Relaxed structures: C2/m Nb6C5(021) on I41/amd Sn(110)

3 cells of Nb6C5(021) on 9 of Sn(110), with [3-12] along [001]; the film is strained by +1.9% and +0.9% in the plane and −0.7% along its normal. The learned potential PET-MAD placed the film on the substrate, for up to three pairs of terminations. DFT then relaxed up to 6 Å on each side of the interface, with the rest of the substrate held and the rest of the film rigid, and the same atoms of each slab alone.

The strained slab of C2/m Nb6C5(021) alone (60 C and 72 Nb atoms), relaxed in r2SCAN+rVV10:
132
Lattice="-9.5558 0 0 1.5926 -12.381 0 0 0 26.88" pbc="T T F"
C -0.113 -11.939 6.802
C -3.829 -7.812 6.802
C -7.546 -3.685 6.802
Nb -5.659 -8.454 7.132
Nb 0.18 -4.327 7.132
Nb -3.536 -0.2 7.132
C -2.491 -10.732 7.824
Nb -0.477 -10.054 7.753
C -6.207 -6.605 7.824
Nb -4.193 -5.927 7.753
C -0.367 -2.478 7.824
Nb -7.909 -1.8 7.753
C -6.665 -12.109 8.32
Nb -4.569 -11.365 8.343
C -0.826 -7.982 8.32
Nb -8.285 -7.238 8.343
C -4.542 -3.855 8.32
Nb -2.446 -3.111 8.343
Nb -2.996 -8.632 8.502
Nb -6.712 -4.505 8.501
Nb -0.872 -0.378 8.501
C -5.115 -9.39 8.971
C -8.831 -5.263 8.971
C -2.991 -1.136 8.971
Nb -7.218 -10.264 9.343
Nb -1.378 -6.136 9.343
Nb -5.094 -2.01 9.343
C 0.196 -10.831 9.571
C -3.52 -6.704 9.571
C -7.237 -2.577 9.571
Nb -1.876 -11.646 9.894
Nb -5.592 -7.519 9.894
Nb 0.247 -3.392 9.894
C -4.065 -12.206 10.178
C -7.781 -8.079 10.178
C -1.942 -3.952 10.178
Nb -0.254 -8.78 10.448
Nb -3.97 -4.653 10.448
Nb -7.687 -0.526 10.448
Nb -4.689 -10.18 11.087
Nb -8.405 -6.053 11.087
Nb -2.565 -1.925 11.087
C -6.706 -10.882 11.318
C -0.866 -6.755 11.318
C -4.582 -2.628 11.318
Nb 0.704 -11.456 11.646
Nb -3.012 -7.329 11.646
Nb -6.728 -3.202 11.646
C -1.382 -12.288 11.909
C -5.098 -8.161 11.909
C -8.814 -4.034 11.909
Nb -7.229 -8.784 12.112
Nb -1.389 -4.657 12.112
Nb -5.105 -0.53 12.112
C 0.205 -9.565 12.477
C -3.511 -5.438 12.477
C -7.228 -1.311 12.477
Nb -1.92 -10.336 12.84
Nb -5.636 -6.209 12.84
Nb 0.204 -2.082 12.84
C -4.048 -10.959 13.066
C -7.765 -6.832 13.066
C -1.925 -2.705 13.066
Nb -6.138 -11.795 13.289
Nb -0.298 -7.668 13.289
Nb -4.014 -3.541 13.289
C 1.261 -12.377 13.633
C -2.455 -8.25 13.633
C -6.171 -4.123 13.633
Nb -4.477 -8.918 13.86
Nb -8.194 -4.791 13.86
Nb -2.354 -0.664 13.86
Nb 0.633 -10.345 14.558
Nb -3.083 -6.218 14.558
Nb -6.799 -2.091 14.558
C -1.391 -11.016 14.785
C -5.107 -6.889 14.785
C -8.823 -2.762 14.785
Nb -3.544 -11.611 15.133
Nb -7.26 -7.484 15.133
Nb -1.42 -3.357 15.133
C 0.199 -8.306 15.348
C -3.517 -4.179 15.348
C -7.233 -0.052 15.348
Nb -1.937 -8.941 15.59
Nb -5.653 -4.814 15.59
Nb -9.369 -0.688 15.59
C -4.056 -9.709 15.943
C -7.772 -5.582 15.943
C -1.932 -1.455 15.943
Nb -6.153 -10.504 16.297
Nb -0.313 -6.377 16.297
Nb -4.029 -2.25 16.297
C 1.254 -11.117 16.547
C -2.462 -6.99 16.547
C -6.178 -2.863 16.547
Nb -0.879 -11.905 16.714
Nb -4.595 -7.777 16.714
Nb -8.312 -3.651 16.714
C -6.724 -8.407 17.08
C -0.885 -4.28 17.08
C -4.601 -0.153 17.08
Nb 0.789 -9.061 17.299
Nb -2.927 -4.934 17.299
Nb -6.643 -0.807 17.299
Nb -3.592 -10.402 18.024
Nb -7.309 -6.275 18.024
Nb -1.469 -2.148 18.024
C -5.639 -11.208 18.286
C 0.201 -7.081 18.286
C -3.515 -2.954 18.286
Nb -7.885 -11.734 18.516
Nb -2.045 -7.607 18.516
Nb -5.761 -3.48 18.516
C -4.081 -8.406 18.886
C -7.797 -4.279 18.886
C -1.958 -0.152 18.886
Nb -6.208 -9.104 18.956
Nb -0.368 -4.977 18.956
Nb -4.085 -0.85 18.956
Nb -0.991 -10.669 19.476
C 1.184 -9.878 19.469
Nb -4.707 -6.542 19.476
C -2.532 -5.751 19.469
Nb -8.423 -2.415 19.476
C -6.248 -1.624 19.469
C -3.012 -11.397 19.951
C -6.729 -7.27 19.951
C -0.889 -3.143 19.951
Nb -4.957 -12.073 20.065
Nb 0.883 -7.946 20.065
Nb -2.833 -3.819 20.065
